Relaxed crystal structures

FeSi (P213), no spin, relaxed in r2SCAN:
{"group": "P2_13", "cell": {"a": 4.403}, "sites": [["Fe", "4a", 0.1134, 0.1134, 0.1134], ["Si", "4a", 0.4089, 0.4089, 0.4089]]}
